Relaxed structures from a DFT study of an N vacancy near the interface of Si2N2O on Si(001)

They can include metastable forms and reference structures, such as a clean host or a free molecule. Learned potentials proposed many of the starting structures, and made any amorphous part.

A periodic cell (H8N49O25Si161, charge -1), relaxed in HSE06:
243
Lattice="11.5491 0 0 0 11.5491 0 -0.0578 0.2343 28.0609" pbc="T T T"
N 11.309 0.206 0.167
O 7.312 7.383 0.162
N 8.171 11.47 0.306
N 3.508 3.266 0.352
Si 9.522 3.799 0.683
Si 6.569 11.426 0.74
Si 1.355 0.299 0.88
Si 5.115 3.555 0.939
Si 5.839 7.583 0.897
Si 1.359 7.723 0.928
Si 10.477 7.766 1.034
Si 9.675 0.042 1.059
Si 2.087 3.959 1.132
Si 9.64 5.787 2.052
Si 5.906 9.597 2.122
Si 1.882 9.771 2.058
Si 5.772 1.714 2.188
Si 5.579 5.621 2.155
Si 9.55 2.019 2.285
Si 9.803 9.628 2.315
Si 1.675 2.039 2.419
Si 1.931 5.922 2.361
Si 7.648 5.759 3.42
Si 3.876 9.701 3.406
Si 3.787 1.876 3.53
Si 7.627 1.957 3.602
Si 11.48 5.726 3.595
Si 7.777 9.575 3.554
Si 3.836 5.863 3.685
Si 0.118 9.685 3.671
Si 11.374 2.024 3.766
Si 3.822 3.84 4.894
Si 7.671 3.904 4.898
Si 0.004 7.703 4.941
Si 7.686 7.661 4.892
Si 3.86 7.836 4.919
Si 3.813 11.545 4.909
Si 7.699 11.54 4.904
Si 11.519 0.044 5.024
Si 11.492 3.921 5.072
Si 1.932 3.874 6.302
Si 5.746 3.911 6.254
Si 9.541 3.914 6.338
Si 1.934 7.73 6.295
Si 9.602 7.713 6.291
Si 5.775 7.765 6.29
Si 1.921 11.59 6.319
Si 5.76 11.582 6.253
Si 9.576 11.567 6.332
Si 5.763 1.983 7.61
Si 1.946 5.795 7.645
Si 5.737 5.816 7.64
Si 1.924 1.971 7.668
Si 9.579 1.971 7.663
Si 9.586 5.815 7.693
Si 9.578 9.647 7.676
Si 1.9 9.662 7.661
Si 5.766 9.695 7.654
Si 3.853 2.008 9.001
Si 7.657 1.992 9.015
Si 11.525 1.986 8.998
Si 0.007 5.783 8.989
Si 3.834 5.798 9.028
Si 7.651 5.818 9.03
Si 3.836 9.698 9.017
Si 7.66 9.705 9.046
Si 11.527 9.67 9.016
Si 0.002 7.709 10.318
Si 3.832 7.744 10.33
Si 3.84 0.111 10.367
Si 7.66 0.105 10.405
Si -0.008 3.886 10.401
Si 3.824 3.89 10.426
Si 7.663 3.891 10.416
Si 7.646 7.755 10.354
Si -0.02 11.627 10.358
Si 9.615 7.727 11.629
Si 9.615 0.103 11.725
Si 1.909 0.161 11.717
Si 5.725 7.724 11.703
Si 1.918 7.76 11.68
Si 5.73 0.124 11.775
Si 1.893 3.899 11.813
Si 5.738 3.88 11.799
Si 9.614 3.893 11.767
Si 1.904 9.739 12.944
Si 9.63 9.653 12.94
Si 5.695 9.671 12.985
Si 5.755 5.824 13.114
Si 1.92 5.883 13.1
Si 9.579 5.868 13.055
Si 9.661 1.983 13.176
Si 1.883 1.999 13.255
Si 5.723 2.012 13.257
Si 7.673 9.535 14.19
Si 3.767 9.707 14.331
Si 0.003 9.838 14.274
Si 11.498 6.024 14.38
Si 7.74 1.951 14.524
Si 3.847 5.833 14.489
Si 7.686 5.789 14.468
Si 3.78 1.999 14.698
Si 11.518 2.063 14.694
Si 7.664 11.367 15.559
Si 3.762 7.825 15.724
Si 7.604 7.761 15.737
Si -0.029 8.024 15.677
Si -0.006 4.235 15.843
Si 7.83 3.906 15.901
Si 3.79 11.453 15.895
Si 11.45 11.508 15.932
Si 3.783 4.04 16.047
Si 9.55 8.245 16.933
Si 5.848 10.705 16.857
Si 5.65 8.203 17.045
Si 1.84 7.904 17.102
Si 9.369 11.131 17.128
Si 5.868 3.709 17.169
Si 9.743 4.468 17.334
Si 1.793 4.701 17.317
Si 1.835 11.125 17.268
O 9.282 1.036 17.92
N 1.66 6.351 18.046
N 1.899 9.478 18.008
N 9.107 9.63 18.05
N 6.041 2.224 18.198
H 10.157 3.383 18.244
O 1.537 3.531 18.45
O 5.325 7.309 18.42
Si 9.774 6.64 18.52
N 1.954 0.686 18.607
N 6.274 4.736 18.564
Si 6.146 0.527 18.668
N 8.281 7.232 19.16
Si 8.851 1.506 19.395
Si 1.775 2.249 19.394
Si 6.628 3.295 19.415
Si 5.497 6.014 19.405
Si 8.312 8.935 19.504
N 4.858 11.229 19.543
Si 3.332 0.372 19.707
Si 1.105 6.611 19.713
N 11.012 7.122 19.702
Si 1.676 9.496 19.721
N 7.502 0.526 19.804
N 8.263 3.095 19.759
N 3.409 2.08 19.949
O 6.81 9.432 19.928
N 4.11 5.164 19.971
H 7.903 6.763 19.976
O 0.112 9.712 20.098
O 10.143 1.238 20.339
N 2.111 7.945 20.362
Si 4.144 3.45 20.643
N 2.565 10.666 20.64
Si 5.501 10.057 20.726
O 5.744 3.167 20.786
N 1.355 5.348 20.781
O 6.241 6.517 20.821
Si 10.828 8.489 20.784
N 0.862 2.538 20.882
N 9.226 8.985 20.974
Si 3.015 5.506 21.225
Si 8.484 3.426 21.445
Si 7.469 0.452 21.528
Si 10.879 2.153 21.465
N 4.731 8.641 21.45
O 10.096 3.603 21.581
Si 1.369 3.933 21.784
Si 3.085 8.156 21.824
N 3.085 3.914 21.858
H 7.791 4.642 21.851
N 6.001 11.227 21.913
Si 5.908 7.485 22.123
N 8.045 1.958 22.227
O 11.431 8.244 22.268
Si 2.412 10.785 22.323
N 3.097 6.599 22.504
Si 8.649 9.434 22.545
N 8.602 11.141 22.47
N 7.181 8.493 22.768
O 1.062 11.462 22.827
O 3.613 11.655 22.886
N 2.532 9.246 22.998
N 10.796 1.57 23.083
Si 5.161 0.317 23.229
Si 9.12 1.057 23.3
N 5.155 2.027 23.346
H 6.019 2.55 23.358
N 0.827 4.317 23.426
N 5.397 6.394 23.483
Si 10.996 8.127 23.836
H 6.935 8.585 23.752
Si 0.788 1.136 23.857
N 2.191 2.158 23.929
O 7.934 6.006 23.906
Si 3.782 5.979 23.991
N 10.489 6.521 24.023
N 9.636 9.216 23.997
Si 3.876 2.58 24.305
N 3.523 4.311 24.438
Si 11.311 5.112 24.434
Si 6.511 5.899 24.642
Si 1.907 3.705 24.662
Si 2.143 9.348 24.662
N 5.581 11.304 24.788
Si 9.186 5.886 24.882
N 0.828 8.214 24.888
H 1.713 10.687 24.939
N 9.888 4.308 25.012
H 5.328 10.361 25.054
O 6.537 4.4 25.25
O 0.504 0.709 25.399
Si 8.359 0.887 25.45
N 3.181 6.798 25.392
Si 9.038 10.102 25.433
O 3.412 9.302 25.749
O 6.404 7.014 25.827
N 6.956 1.827 25.935
N 4.153 1.979 25.941
N 0.681 5.491 25.884
Si 1.488 6.969 25.887
Si 5.5 0.907 26.076
N 9.741 1.609 26.214
O 7.992 9.099 26.176
N 1.683 3.213 26.313
O 8.877 6.601 26.307
O 10.389 10.463 26.267
Si 9.768 3.3 26.402
Si 10.944 0.438 26.548
Si 6.94 3.452 26.547
Si 7.655 7.61 26.671
Si 3.524 7.944 26.654
Si 2.966 2.367 27.126
Si 0.803 4.341 27.246
N 8.402 3.793 27.327
N 1.976 7.643 27.404
O 5.482 11.683 27.499
O 5.821 3.87 27.588
N 10.815 3.806 27.657
O 4.694 8.002 27.731
H 10.003 8.166 27.688
O 2.385 0.972 27.777

A periodic cell (H16N99O50Si322, charge +1), relaxed in HSE06:
487
Lattice="11.5491 11.5491 0 -11.5491 11.5491 0 -0.0578 0.2343 28.0609" pbc="T T T"
O -4.224 7.47 0.105
N -0.227 11.798 0.167
N 11.265 11.764 0.166
N 8.138 11.823 0.295
N 3.529 14.89 0.334
N -8.062 14.882 0.371
Si -5.005 11.517 0.674
Si -2.043 15.464 0.741
Si -1.962 3.824 0.799
Si 5.928 7.712 0.779
Si 6.418 11.536 0.844
Si -5.682 7.642 0.876
Si 1.357 7.763 0.902
Si -10.203 11.879 0.879
Si 1.371 11.887 0.904
Si -6.46 15.256 0.939
Si 1.36 19.311 0.902
Si -1.079 7.792 1.002
Si -1.849 11.657 0.978
Si 5.083 15.314 0.974
Si -1.074 19.352 1.004
Si 2.064 4.02 1.149
Si 2.096 15.576 1.124
Si 9.747 11.637 1.16
Si -9.667 9.809 2.034
Si 1.881 9.806 2.043
Si -1.928 5.85 2.093
Si 5.631 5.763 2.128
Si -5.595 9.667 2.092
Si -5.736 13.373 2.124
Si -1.921 17.42 2.1
Si 5.93 9.635 2.16
Si -1.8 9.676 2.248
Si 5.764 13.425 2.176
Si 5.563 17.3 2.246
Si -2.022 13.611 2.261
Si -1.795 21.175 2.316
Si -1.943 2.049 2.392
Si 1.669 2.077 2.413
Si 1.925 5.988 2.363
Si 1.67 13.651 2.41
Si 1.926 17.531 2.363
Si -7.66 9.776 3.374
Si 3.867 9.759 3.407
Si -3.909 5.81 3.466
Si -7.743 13.47 3.486
Si 3.774 13.506 3.531
Si -3.902 17.374 3.451
Si -0.064 5.777 3.608
Si 3.859 5.96 3.649
Si -3.771 9.624 3.566
Si 7.772 9.614 3.609
Si 0.08 9.752 3.618
Si -3.923 13.548 3.601
Si 7.623 13.553 3.623
Si -0.066 17.332 3.605
Si 0.106 21.294 3.644
Si -0.188 13.606 3.747
Si 3.801 17.504 3.729
Si -0.116 2.065 3.839
Si 3.848 3.907 4.843
Si -3.876 3.948 4.926
Si -3.865 7.714 4.916
Si -0.023 7.773 4.921
Si -7.696 7.927 4.931
Si 3.857 7.896 4.926
Si -7.723 11.603 4.891
Si -3.851 11.586 4.912
Si 3.821 11.608 4.899
Si 7.696 11.587 4.933
Si -3.876 15.497 4.902
Si 3.818 15.458 4.906
Si -3.87 19.247 4.938
Si -0.007 19.313 4.937
Si -0.023 0.067 5.05
Si -0.037 11.634 5.01
Si -0.047 3.985 5.099
Si -0.073 15.507 5.058
Si -5.806 15.494 6.246
Si 1.964 3.923 6.284
Si -5.783 7.81 6.301
Si -1.948 7.757 6.303
Si 1.917 7.785 6.278
Si 5.76 7.804 6.312
Si -9.61 11.622 6.32
Si -5.792 11.615 6.257
Si -1.97 11.604 6.333
Si 1.918 11.628 6.303
Si 5.75 11.617 6.269
Si -2.007 15.496 6.342
Si 1.916 15.457 6.296
Si 5.74 15.497 6.269
Si -1.942 19.301 6.309
Si 1.923 19.346 6.297
Si -2 3.947 6.358
Si 9.581 11.601 6.352
Si 1.946 5.841 7.632
Si 5.731 5.843 7.645
Si -5.788 13.566 7.607
Si 5.759 13.565 7.621
Si 1.936 17.386 7.632
Si 5.734 17.403 7.647
Si 1.933 2.012 7.654
Si -1.964 5.853 7.702
Si -9.648 9.704 7.679
Si -5.785 9.73 7.667
Si -1.971 9.685 7.686
Si 1.896 9.703 7.657
Si 5.759 9.727 7.672
Si 9.577 9.678 7.696
Si -1.968 13.551 7.666
Si 1.917 13.551 7.662
Si 9.586 13.551 7.679
Si -1.962 17.394 7.701
Si -0.01 2.01 8.998
Si -3.901 5.843 9.036
Si 0.011 5.805 8.99
Si 3.827 5.827 9.029
Si -7.714 9.718 9.029
Si -0.02 9.695 9.022
Si 3.825 9.72 9.023
Si -7.697 13.579 8.997
Si -3.893 13.561 9.011
Si -0.023 13.554 9.001
Si 3.844 13.577 8.999
Si 7.658 13.56 9.02
Si -3.901 17.387 9.032
Si 0.008 17.355 8.995
Si 3.824 17.372 9.024
Si -0.021 21.246 9.032
Si -3.89 9.727 9.055
Si 7.656 9.724 9.06
Si 0.006 7.728 10.325
Si 3.827 7.764 10.34
Si 0.004 19.276 10.331
Si 3.828 19.308 10.34
Si -0.015 0.102 10.366
Si -0.005 3.904 10.403
Si -3.903 7.773 10.364
Si 7.644 7.768 10.363
Si -0.018 11.646 10.364
Si -7.709 11.681 10.367
Si -3.888 11.674 10.406
Si 3.836 11.679 10.367
Si 7.661 11.671 10.411
Si -7.733 15.458 10.421
Si -3.888 15.454 10.414
Si -0.006 15.45 10.404
Si 3.817 15.457 10.422
Si 7.662 15.457 10.417
Si -1.933 7.731 11.638
Si -1.936 19.279 11.639
Si -5.826 7.731 11.711
Si 5.722 7.734 11.712
Si 1.917 7.762 11.697
Si -9.634 11.716 11.721
Si -1.935 11.656 11.725
Si 1.913 11.716 11.721
Si 9.616 11.66 11.727
Si 1.919 19.31 11.698
Si -1.937 3.896 11.766
Si 1.894 3.9 11.818
Si -5.819 11.682 11.771
Si 5.727 11.681 11.771
Si -5.816 15.434 11.79
Si -1.938 15.442 11.764
Si 1.895 15.448 11.817
Si 5.734 15.433 11.792
Si -1.921 9.658 12.947
Si -1.921 21.207 12.945
Si -9.64 9.746 12.951
Si -5.851 9.682 12.985
Si 1.906 9.747 12.952
Si 5.696 9.684 12.988
Si -1.973 5.862 13.06
Si 1.919 5.873 13.116
Si -5.805 17.369 13.109
Si -1.973 17.408 13.058
Si 1.925 17.419 13.115
Si 5.748 17.368 13.112
Si -1.893 1.984 13.179
Si -1.892 13.529 13.175
Si -9.662 13.545 13.261
Si 1.892 13.544 13.262
Si -5.829 13.562 13.25
Si 5.721 13.562 13.253
Si -3.879 9.545 14.199
Si 7.67 9.548 14.199
Si -7.773 9.698 14.334
Si 3.771 9.701 14.335
Si 0.002 9.829 14.278
Si 0.003 21.377 14.274
Si -0.057 5.993 14.393
Si -0.053 17.537 14.386
Si -3.874 5.779 14.464
Si 3.85 5.804 14.503
Si -3.817 13.486 14.518
Si 7.731 13.492 14.523
Si -3.876 17.325 14.458
Si 3.857 17.345 14.506
Si -0.033 2.038 14.69
Si -7.76 13.532 14.7
Si 3.793 13.531 14.706
Si -0.03 13.585 14.685
Si -3.89 11.366 15.588
Si 7.659 11.371 15.587
Si -3.947 7.753 15.724
Si 3.771 7.807 15.713
Si -0.018 8.004 15.666
Si -3.951 19.299 15.715
Si 3.784 19.35 15.71
Si -0.013 19.546 15.657
Si 0.009 15.731 15.841
Si -3.736 3.893 15.898
Si -0.002 4.188 15.85
Si -7.749 11.438 15.903
Si 3.797 11.438 15.91
Si -0.106 11.493 15.943
Si -3.738 15.436 15.888
Si -0.11 23.04 15.94
Si 3.806 4 16.071
Si 3.822 15.545 16.083
Si -1.994 8.232 16.9
Si -5.703 10.679 16.889
Si 5.848 10.683 16.887
Si -1.993 19.77 16.881
Si 5.651 8.169 17.044
Si 1.855 7.869 17.085
Si -5.892 8.166 17.053
Si 1.865 19.407 17.07
Si -9.715 11.096 17.25
Si -2.182 11.124 17.157
Si 9.364 11.12 17.158
Si -5.659 15.201 17.214
Si 5.908 15.204 17.243
Si -1.825 4.429 17.31
Si 1.802 4.642 17.316
Si 1.832 11.099 17.264
Si -1.819 15.963 17.292
Si 1.813 16.176 17.314
N 1.687 6.301 18.021
N 1.911 9.446 17.992
N -2.444 9.596 18.041
N 9.095 9.582 18.022
O 9.279 12.541 18.02
O -2.266 12.554 18
N 1.709 17.838 18.009
N 1.924 20.987 17.968
H -1.532 3.365 18.292
N -5.468 13.731 18.252
N 6.097 13.732 18.278
H -1.501 14.902 18.268
Si -1.782 6.593 18.449
O -6.217 7.238 18.411
O 5.312 7.244 18.401
Si -1.778 18.121 18.422
O 1.502 3.494 18.471
O 1.511 15.035 18.477
N -9.61 12.197 18.599
N 1.942 12.195 18.617
N -5.259 16.222 18.609
N 6.325 16.219 18.642
Si -5.395 12.037 18.717
Si 6.16 12.03 18.725
N -3.295 18.686 19.04
N -3.287 7.167 19.081
Si 1.732 2.199 19.403
Si 5.482 5.957 19.395
Si 8.296 8.828 19.433
Si 1.734 13.747 19.424
Si 5.51 17.51 19.419
Si -3.245 8.86 19.465
Si -2.707 13.007 19.479
Si 8.842 12.979 19.506
Si -4.919 14.8 19.497
Si 6.647 14.792 19.532
N -0.529 7.055 19.627
N -6.691 11.209 19.598
N 4.863 11.197 19.595
N -0.515 18.571 19.595
Si 1.11 6.556 19.669
Si 1.671 9.457 19.699
Si -8.234 11.884 19.705
Si 3.326 11.883 19.711
Si 1.128 18.087 19.654
Si 1.672 20.99 19.669
H -3.641 6.686 19.901
O -4.729 9.395 19.919
O 6.819 9.367 19.921
N -4.057 12.028 19.871
N 7.486 12.005 19.887
H -3.658 18.202 19.855
N 4.09 5.119 19.983
N -8.182 13.591 19.96
N 3.374 13.587 19.981
N 8.235 14.525 20.026
N -3.316 14.563 19.958
N 4.115 16.67 19.996
O 0.092 21.185 19.998
O 0.098 9.661 20.056
N 2.104 7.901 20.335
N 2.12 19.443 20.32
O -1.436 12.718 20.44
O 10.118 12.681 20.458
N -9.023 10.616 20.605
N 2.556 10.623 20.633
Si -0.701 8.4 20.712
Si -6.032 10.015 20.738
Si 5.508 9.989 20.736
Si -7.442 14.956 20.652
Si 4.117 14.956 20.666
Si -0.681 19.919 20.67
N 1.326 5.31 20.773
O -5.277 6.468 20.825
O -5.851 14.663 20.835
N 1.342 16.852 20.769
O -5.296 17.997 20.796
N 0.8 2.487 20.911
N -2.317 8.802 20.932
N 0.802 14.036 20.931
O 5.704 14.659 20.863
N -2.301 20.294 20.878
Si 2.985 5.463 21.23
Si 2.996 17.015 21.23
N -6.82 8.59 21.415
N 4.718 8.57 21.423
Si -0.693 2.041 21.58
Si 7.48 11.843 21.6
Si -4.059 11.888 21.585
Si -0.711 13.614 21.582
Si 8.433 14.727 21.749
Si -3.122 14.81 21.671
O -1.51 3.45 21.818
Si 1.325 3.896 21.768
Si 3.066 8.116 21.8
O -1.512 15.039 21.78
Si 1.335 15.446 21.781
Si 3.081 19.67 21.792
N 3.04 3.869 21.867
N 3.052 15.425 21.876
N -5.525 11.136 21.987
N 6.003 11.107 21.992
Si 5.889 7.414 22.073
Si -5.645 7.458 22.084
H -3.862 15.981 22.118
O 0.007 19.696 22.13
H -3.875 4.324 22.233
O -0.05 8.153 22.183
Si -9.11 10.76 22.279
Si 2.433 10.763 22.308
N 8.666 10.883 22.307
N -2.846 10.98 22.341
Si 8.688 9.202 22.408
N 3.05 6.567 22.506
Si -2.867 9.298 22.471
N 8.076 13.213 22.549
N -3.516 13.318 22.482
N 3.057 18.122 22.504
N 7.171 8.412 22.69
N -4.389 8.486 22.728
O -7.933 11.723 22.727
O 1.085 11.443 22.823
O -10.45 11.379 22.88
O 3.621 11.637 22.903
N -8.936 9.244 22.987
N 2.548 9.224 22.978
N -0.755 1.374 23.18
Si -6.414 11.874 23.221
N -0.804 12.967 23.204
Si 5.169 11.844 23.26
N 0.785 4.249 23.434
N 5.37 6.36 23.442
Si 9.243 12.1 23.392
Si -2.418 12.269 23.402
N -6.385 13.584 23.394
N 5.156 13.558 23.388
H -5.515 14.095 23.391
H 6.021 14.077 23.385
N 0.792 15.802 23.435
N -6.182 6.405 23.454
H 6.824 8.74 23.589
H -4.814 8.895 23.559
Si -0.468 8.07 23.742
Si -0.421 19.603 23.689
N -1.788 20.635 23.815
O -3.616 6.073 23.855
N -1.821 9.132 23.909
Si -10.732 12.599 23.906
Si 0.803 12.638 23.877
N 2.182 13.683 23.947
O -3.604 17.604 23.852
N -1.004 18.041 23.905
Si 3.765 5.962 23.978
N -1.043 6.497 23.965
N -9.359 13.651 23.98
Si 3.766 17.513 23.98
Si -7.683 14.149 24.307
Si 3.849 14.123 24.29
N 3.475 4.305 24.431
Si -0.243 5.102 24.421
N 3.501 15.848 24.444
Si -0.248 16.646 24.42
Si -5.035 6.052 24.603
Si 2.162 9.341 24.632
Si -5.023 17.556 24.599
Si 2.201 20.896 24.638
Si 1.878 3.664 24.656
Si 1.884 15.235 24.668
Si -2.368 5.938 24.825
N 0.853 8.197 24.844
N -6.14 11.367 24.823
N 5.604 11.375 24.846
Si -2.339 17.569 24.813
N 0.883 19.756 24.819
H 1.707 10.668 24.925
N -3.022 11.58 24.911
N -1.707 4.345 25.004
Si 9.22 10.216 25.006
H -9.774 10.679 24.974
H -6.359 10.433 25.141
H 5.598 10.405 25.128
N -1.703 15.967 25.057
Si -2.325 10.051 25.28
O -5.005 16.091 25.282
O 6.544 16.112 25.277
N 3.191 6.784 25.396
O 0.563 12.281 25.444
N 3.204 18.326 25.402
O -11.079 12.273 25.469
O -5.126 7.207 25.743
O 6.423 7.236 25.677
O -8.092 9.286 25.737
O 3.419 9.306 25.724
O 7.954 9.433 25.769
N 0.642 5.53 25.879
Si 1.497 6.976 25.869
N 0.682 17.066 25.857
Si 1.506 18.527 25.857
N -7.43 13.631 25.977
N 4.098 13.558 25.956
O -3.401 9.176 26.141
Si -6.123 12.548 26.066
Si 5.417 12.488 26.133
N -4.68 13.534 26.136
O -2.638 18.476 26.134
O 10.242 10.53 26.231
N 1.626 3.246 26.331
O -2.715 6.593 26.277
O -1.123 10.517 26.277
N 9.655 13.226 26.291
N -1.757 13.321 26.321
N 6.746 13.58 26.321
N 1.635 14.785 26.336
Si -1.753 3.395 26.383
Si 7.675 7.958 26.416
Si -3.288 12.554 26.366
Si 10.864 12.003 26.543
Si -0.573 12.056 26.539
Si -1.798 15.017 26.463
Si -3.856 7.716 26.619
Si 3.526 7.955 26.631
Si -4.669 15.198 26.615
Si 6.757 15.263 26.626
Si 3.538 19.483 26.648
Si -8.617 13.987 27.149
Si 2.936 13.97 27.141
Si 0.799 4.422 27.248
Si 8.177 13.235 27.155
Si 0.801 15.968 27.251
N -3.201 3.541 27.434
N 1.972 7.664 27.384
N -3.18 15.463 27.392
N 1.97 19.218 27.378
O 5.457 11.642 27.533
O -6.093 11.692 27.46
O -5.78 15.758 27.598
N -0.783 3.957 27.651
O -6.863 7.994 27.748
O 4.683 8.039 27.717
H -1.551 8.138 27.651
N -0.757 15.55 27.709
O 5.856 15.992 27.699
H -1.543 19.776 27.663
O -9.183 12.576 27.784
O 2.403 12.567 27.811
O 7.289 8.028 27.986
N -3.407 11.863 28.003
